Relaxed structures: I4/mcm Ir3Si(101) on Pnma YScO3(110)

2 cells of Ir3Si(101) on 1 of YScO3(110), with [010] along [001]; the film is strained by +3.6% and +2.3% in the plane and −2.7% along its normal. The learned potential PET-MAD placed the film on the substrate, for up to three pairs of terminations. DFT then relaxed up to 6 Å on each side of the interface, with the rest of the substrate held and the rest of the film rigid, and the same atoms of each slab alone.

The interface (36 Ir, 48 O, 16 Sc, 12 Si and 16 Y atoms), relaxed in r2SCAN+rVV10:
128
Lattice="5.4169 0 0 0 9.7409 0 0 0 44.8" pbc="T T F"
Y 5.351 0.507 7.01
O 0.87 8.279 7.097
O 3.27 0.289 7.177
O 4.695 2.626 7.511
Sc 2.883 2.087 8.178
Sc 0.089 6.872 8.207
O 1.099 0.922 8.767
Y 2.494 8.783 8.885
O 2.053 3.748 8.963
O 4.571 5.413 9.291
O 1.664 6.723 9.342
O 4.662 8.279 9.403
Y 5.416 3.352 9.496
O 3.737 1.365 9.834
Sc 2.766 5.18 10.265
Sc 0 0.304 10.482
O 1.646 8.969 10.983
O 0.691 2.084 11.307
Y 0.113 6.918 11.268
O 3.753 3.736 11.485
O 1.099 4.944 11.595
O 3.413 6.603 11.791
Y 2.809 1.744 11.857
O 4.366 9.477 12.128
Sc 0 3.511 12.685
Sc 2.708 8.382 12.685
O 1.025 7.305 13.266
Y 2.606 5.322 13.548
O 2.006 0.429 13.578
O 4.392 2.051 13.795
O 1.683 3.296 13.889
Y 5.314 0.025 14.137
O 4.715 4.917 14.106
O 3.734 7.782 14.419
Sc 2.708 1.835 14.999
Sc 0 6.705 14.999
O 1.683 5.629 15.579
Y 0.102 3.646 15.862
O 0.702 8.494 15.892
O 3.734 0.374 16.109
O 1.025 1.619 16.203
O 3.41 3.241 16.42
Y 2.811 8.089 16.451
O 4.392 6.106 16.733
Sc 0 0.159 17.313
Sc 2.708 5.029 17.313
O 1.025 3.952 17.893
Y 2.606 1.969 18.176
O 2.006 6.817 18.206
O 4.392 8.439 18.423
O 1.683 9.684 18.517
O 4.715 1.565 18.734
Y 5.314 6.413 18.765
O 3.734 4.43 19.047
Sc 0 3.353 19.627
Sc 2.708 8.223 19.627
O 1.628 2.248 20.218
Y 0.119 0.246 20.49
O 0.719 5.1 20.578
O 3.816 6.786 20.708
O 1.069 7.999 20.846
O 3.397 9.659 20.955
Y 2.853 4.829 21.143
O 4.329 2.811 21.315
Sc 2.724 1.657 21.806
Sc 0.048 6.547 22.057
O 1.1 0.589 22.542
Y 2.634 8.412 22.747
O 4.369 5.067 23.003
O 1.898 6.292 22.992
O 2.103 3.377 23.192
O 4.703 8.005 23.236
Y 5.29 3.053 23.291
O 3.843 0.979 23.425
Sc 5.357 9.561 24.284
Sc 2.875 5.184 24.363
O 0.437 1.703 24.937
O 1.914 9.037 24.852
Y 2.573 1.767 24.962
O 4.021 3.622 25.294
Si 1.867 8.562 26.503
Si 4.84 3.726 26.803
Ir 3.082 6.537 26.878
Ir 0.309 1.445 26.977
Ir 4.804 8.532 27.019
Ir 1.959 3.783 27.107
Ir 0.318 6.007 27.313
Ir 3.035 0.975 27.523
Ir 3.802 4.663 28.788
Ir 1.073 9.493 28.869
Si 1.754 2.128 29.166
Ir 2.048 6.991 29.221
Si 4.555 6.958 29.187
Ir 4.739 2.152 29.255
Ir 1.005 4.439 29.487
Ir 3.766 9.239 29.535
Ir 2.984 3.236 30.966
Ir 0.314 8.083 30.992
Ir 1.975 0.665 31.296
Si 4.907 0.657 31.296
Si 2.177 5.539 31.274
Ir 4.677 5.525 31.289
Ir 0.296 2.95 31.64
Ir 3.004 7.821 31.64
Ir 3.732 1.727 33.11
Ir 1.023 6.598 33.11
Si 4.569 4.04 33.446
Ir 2.079 4.057 33.406
Si 1.861 8.91 33.446
Ir 4.788 8.927 33.406
Ir 1.061 1.504 33.773
Ir 3.77 6.375 33.773
Ir 3.033 0.256 35.254
Ir 0.325 5.127 35.254
Ir 4.685 2.553 35.485
Ir 1.977 7.423 35.485
Si 2.177 2.542 35.691
Si 4.886 7.412 35.691
Ir 3.006 4.844 35.798
Ir 0.298 9.714 35.798
Ir 0.993 3.725 37.436
Ir 3.701 8.595 37.436
Ir 1.933 1.06 37.636
Ir 4.641 5.931 37.636
Si 4.867 1.071 37.75
Ir 3.688 3.155 37.792
Si 2.159 5.941 37.75
Ir 0.98 8.025 37.792

The strained slab of I4/mcm Ir3Si(101) alone (36 Ir and 12 Si atoms), relaxed in r2SCAN+rVV10:
48
Lattice="5.4169 0 0 0 9.7409 0 0 0 24" pbc="T T F"
Ir 0.311 1.472 6.557
Si 4.523 3.551 6.627
Ir 3.019 6.342 6.557
Si 1.815 8.421 6.628
Ir 2.056 3.569 6.74
Ir 4.765 8.439 6.74
Ir 3.05 0.91 6.965
Ir 0.342 5.78 6.965
Ir 3.715 4.747 8.549
Ir 1.007 9.618 8.549
Si 1.87 2.139 8.724
Si 4.578 7.01 8.724
Ir 4.747 2.167 8.841
Ir 2.039 7.038 8.84
Ir 1.012 4.424 9.137
Ir 3.72 9.294 9.137
Ir 2.986 3.199 10.596
Ir 0.277 8.069 10.596
Ir 1.972 0.642 10.942
Si 4.893 0.64 10.938
Si 2.184 5.511 10.938
Ir 4.68 5.513 10.942
Ir 0.281 2.94 11.267
Ir 2.989 7.81 11.267
Ir 3.716 1.716 12.736
Ir 1.008 6.587 12.736
Ir 2.064 4.046 13.032
Ir 4.772 8.916 13.032
Si 4.554 4.029 13.072
Si 1.845 8.899 13.072
Ir 1.046 1.493 13.399
Ir 3.754 6.364 13.399
Ir 3.018 0.245 14.88
Ir 0.309 5.116 14.88
Ir 4.67 2.542 15.112
Ir 1.961 7.412 15.112
Si 2.162 2.531 15.318
Si 4.87 7.401 15.318
Ir 2.991 4.833 15.424
Ir 0.282 9.703 15.424
Ir 0.977 3.714 17.063
Ir 3.686 8.584 17.063
Ir 1.917 1.049 17.262
Ir 4.626 5.92 17.262
Si 4.852 1.06 17.377
Ir 3.673 3.144 17.419
Si 2.144 5.931 17.377
Ir 0.964 8.014 17.419

The interface (36 Ir, 48 O, 16 Sc, 12 Si and 16 Y atoms), relaxed in r2SCAN+rVV10:
128
Lattice="5.4169 0 0 0 9.7409 0 0 0 44.8" pbc="T T F"
O 0.704 5.636 6.884
Y 2.659 5.24 7.45
O 3.444 7.277 7.415
O 3.901 3.228 7.594
Sc 5.254 6.801 8.133
Sc 2.573 2.067 8.413
O 1.339 0.5 8.633
O 1.793 3.787 9.103
Y 2.679 8.495 9.115
O 4.268 5.472 9.367
Y 5.088 3.46 9.528
O 1.553 6.61 9.468
O 4.783 8.318 9.629
O 3.813 1.438 9.836
Sc 0.12 0.326 10.391
Sc 2.597 5.182 10.566
O 1.699 8.982 11.126
O 0.749 2.133 11.283
Y 0.076 7.031 11.361
O 3.719 3.709 11.572
O 1.009 5.007 11.802
Y 2.847 1.656 11.943
O 3.377 6.596 11.91
O 4.395 9.485 12.193
Sc 0 3.511 12.801
Sc 2.708 8.382 12.801
O 1.025 7.305 13.382
O 2.006 0.429 13.694
Y 2.606 5.322 13.664
O 4.392 2.051 13.911
O 1.683 3.296 14.005
O 4.715 4.917 14.222
Y 5.314 0.025 14.253
O 3.734 7.782 14.535
Sc 2.708 1.835 15.115
Sc 0 6.705 15.115
O 1.683 5.629 15.696
Y 0.102 3.646 15.978
O 0.702 8.494 16.008
O 3.734 0.374 16.225
O 1.025 1.619 16.319
O 3.41 3.241 16.536
Y 2.811 8.089 16.567
O 4.392 6.106 16.849
Sc 0 0.159 17.429
Sc 2.708 5.029 17.429
O 1.025 3.952 18.009
Y 2.606 1.969 18.292
O 2.006 6.817 18.322
O 4.392 8.439 18.539
O 1.683 9.684 18.633
O 4.715 1.565 18.85
Y 5.314 6.413 18.881
O 3.734 4.43 19.163
Sc 0 3.353 19.743
Sc 2.708 8.223 19.743
O 1.68 2.256 20.366
O 0.673 5.141 20.627
Y 0.129 0.329 20.653
O 3.697 6.742 20.808
O 1.009 8.028 20.938
Y 2.793 4.705 21.181
O 3.429 9.588 21.247
O 4.406 2.758 21.418
Sc 5.36 6.576 21.953
Sc 2.804 1.646 22.139
O 1.145 0.578 22.8
O 2.075 3.438 22.925
O 4.298 5.102 23.097
O 1.568 6.24 23.129
Y 2.549 8.233 23.059
Y 5.387 3.167 23.402
O 4.743 8.11 23.395
O 4.027 1.431 23.788
Sc 5.332 0.087 24.356
Sc 2.575 4.883 24.378
O 3.229 6.619 25.042
Y 5.399 6.593 24.985
O 0.719 4.471 25.106
O 1.459 8.578 25.091
Si 1.703 9.09 26.707
Ir 0.344 1.3 26.993
Ir 1.127 4.045 27.148
Ir 3.014 6.254 27.053
Ir 4.044 9.023 27.248
Si 4.017 4.087 27.296
Ir 2.968 1.855 27.417
Ir 0.276 6.676 27.706
Ir 2.218 7.947 28.947
Ir 4.983 2.909 29.094
Si 4.106 0.687 29.269
Si 1.558 5.524 29.312
Ir 1.237 0.673 29.352
Ir 3.966 5.496 29.385
Ir 2.265 3.251 29.588
Ir 4.931 8.136 29.7
Ir 0.319 4.436 31.134
Ir 2.98 9.361 31.112
Si 1.134 2.131 31.414
Ir 1.319 7.006 31.417
Ir 4.027 2.175 31.486
Si 3.776 7.046 31.489
Ir 3.001 4.725 31.785
Ir 0.293 9.595 31.785
Ir 2.274 1.077 33.255
Ir 4.982 5.948 33.255
Ir 1.218 3.618 33.551
Si 4.145 3.635 33.59
Si 1.437 8.506 33.59
Ir 3.926 8.489 33.551
Ir 4.944 1.3 33.917
Ir 2.236 6.171 33.917
Ir 2.973 2.548 35.398
Ir 0.264 7.419 35.398
Ir 1.32 0.252 35.63
Ir 4.029 5.122 35.63
Si 3.829 0.263 35.836
Si 1.12 5.133 35.836
Ir 0.291 2.831 35.943
Ir 3 7.702 35.943
Ir 2.305 3.95 37.581
Ir 5.013 8.821 37.581
Ir 4.073 1.744 37.781
Ir 1.365 6.615 37.781
Si 1.138 1.734 37.895
Ir 5.026 4.52 37.937
Si 3.847 6.604 37.895
Ir 2.317 9.39 37.937
